Relaxed structures: Fm-3m KI(110) on Fd-3m ZnAl2S4(110)

2 cells of KI(110) on 1 of ZnAl2S4(110), with [001] along [1-10]; the film is strained by +0.7% and +0.7% in the plane and −0.4% along its normal. The learned potential PET-MAD placed the film on the substrate, for up to three pairs of terminations. DFT then relaxed up to 6 Å on each side of the interface, with the rest of the substrate held and the rest of the film rigid, and the same atoms of each slab alone.

The interface (24 Al, 16 I, 16 K, 48 S and 12 Zn atoms), relaxed in r2SCAN+rVV10:
116
Lattice="7.0583 0 0 0 9.9819 0 0 0 56" pbc="T T F"
S 7.057 0.901 7.549
S 7.054 6.536 8.031
Al 7.054 8.889 8.337
Zn 7.057 2.343 9.361
S 1.841 3.848 9.537
S 5.213 3.845 9.537
Al 1.514 6.059 9.836
Al 5.539 6.056 9.834
S 1.697 8.528 9.819
S 5.356 8.527 9.817
Zn 3.528 9.706 10.196
Al 3.527 3.751 11.16
S 3.527 6.124 11.172
S 0 1.146 11.544
S 7.056 6.344 11.545
S 3.529 1.405 11.581
Al 0 8.763 11.581
Al 1.746 1.295 13.214
Al 5.314 1.297 13.214
S 1.934 3.66 13.173
S 5.12 3.66 13.173
Zn 3.529 7.4 13.16
Zn 7.057 4.832 13.345
S 1.674 8.834 13.254
S 5.381 8.836 13.253
S 0 1.156 14.846
S 3.529 1.339 14.846
Al 3.529 3.743 14.976
Al 0 8.734 14.976
S 3.529 6.147 15.105
S 0 6.33 15.105
Zn 3.529 0 16.74
Zn 0 2.495 16.74
S 1.894 3.835 16.74
S 5.164 3.835 16.74
Al 1.765 6.239 16.74
Al 5.294 6.239 16.74
S 1.635 8.642 16.74
S 5.423 8.642 16.74
S 3.529 6.147 18.375
S 0 6.33 18.375
Al 3.529 3.743 18.505
Al 0 8.734 18.505
S 0 1.156 18.635
S 3.529 1.339 18.635
Al 1.765 1.248 20.269
Al 5.294 1.248 20.269
S 1.894 3.651 20.269
S 5.164 3.651 20.269
Zn 0 4.991 20.269
Zn 3.529 7.486 20.269
S 1.635 8.826 20.269
S 5.423 8.826 20.269
S 0 1.156 21.904
S 3.529 1.339 21.904
Al 3.529 3.743 22.034
Al 0 8.734 22.034
S 3.529 6.147 22.164
S 0 6.33 22.164
Zn 3.535 9.838 23.681
Zn 7.05 2.438 23.843
S 1.865 3.839 23.784
S 5.186 3.844 23.773
Al 1.78 6.276 23.798
Al 5.281 6.27 23.799
S 5.467 8.642 23.824
S 1.598 8.651 23.837
S 0.009 6.375 25.433
S 3.551 1.354 25.472
Al 3.527 3.77 25.492
S 3.53 6.144 25.455
S 7.052 1.146 25.827
Al 7.045 8.743 25.806
Zn 0.121 4.696 26.847
Al 5.053 1.045 27.187
Al 2.01 1.122 27.16
S 5.281 3.563 27.197
S 1.923 3.52 27.308
S 5.372 8.806 27.425
Zn 3.477 7.411 27.508
S 1.638 8.888 27.482
Al 3.819 3.901 28.88
S 3.538 1.469 28.955
S 3.148 5.976 29.289
K 2.249 8.744 30.952
I 5.351 3.715 31.156
I 5.805 8.849 31.326
K 1.686 4.022 31.497
I 1.998 1.373 33.598
K 5.516 1.259 33.695
I 1.958 6.426 33.741
K 5.467 6.424 33.652
K 1.975 3.87 36.144
I 5.504 3.87 36.144
K 1.975 8.861 36.144
I 5.504 8.861 36.144
I 1.975 1.375 38.613
K 5.504 1.375 38.613
I 1.975 6.365 38.613
K 5.504 6.365 38.613
K 1.975 3.87 41.083
I 5.504 3.87 41.083
K 1.975 8.861 41.083
I 5.504 8.861 41.083
I 1.975 1.375 43.552
K 5.504 1.375 43.552
I 1.975 6.365 43.552
K 5.504 6.365 43.552
I 5.506 3.871 46.015
I 5.506 8.861 46.015
K 1.979 3.872 46.06
K 1.979 8.863 46.06
K 5.504 1.372 48.351
K 5.504 6.363 48.351
I 1.972 1.381 48.464
I 1.972 6.372 48.464

The strained slab of Fm-3m KI(110) alone (16 I and 16 K atoms), relaxed in r2SCAN+rVV10:
32
Lattice="7.0583 0 0 0 9.9819 0 0 0 30.24" pbc="T T F"
I 5.496 3.866 6.505
I 5.496 8.857 6.505
K 1.968 3.861 6.617
K 1.968 8.852 6.617
K 5.499 1.367 8.907
K 5.499 6.357 8.907
I 1.969 1.367 8.952
I 1.969 6.358 8.952
K 1.97 3.862 11.415
I 5.499 3.862 11.415
K 1.97 8.853 11.415
I 5.499 8.853 11.415
I 1.97 1.366 13.884
K 5.499 1.366 13.884
I 1.97 6.357 13.884
K 5.499 6.357 13.884
K 1.97 3.862 16.354
I 5.499 3.862 16.354
K 1.97 8.853 16.354
I 5.499 8.853 16.354
I 1.97 1.366 18.823
K 5.499 1.366 18.823
I 1.97 6.357 18.823
K 5.499 6.357 18.823
K 1.975 3.864 21.331
I 5.502 3.862 21.287
K 1.975 8.855 21.331
I 5.502 8.853 21.287
K 5.499 1.364 23.622
K 5.499 6.355 23.622
I 1.968 1.373 23.735
I 1.968 6.363 23.735
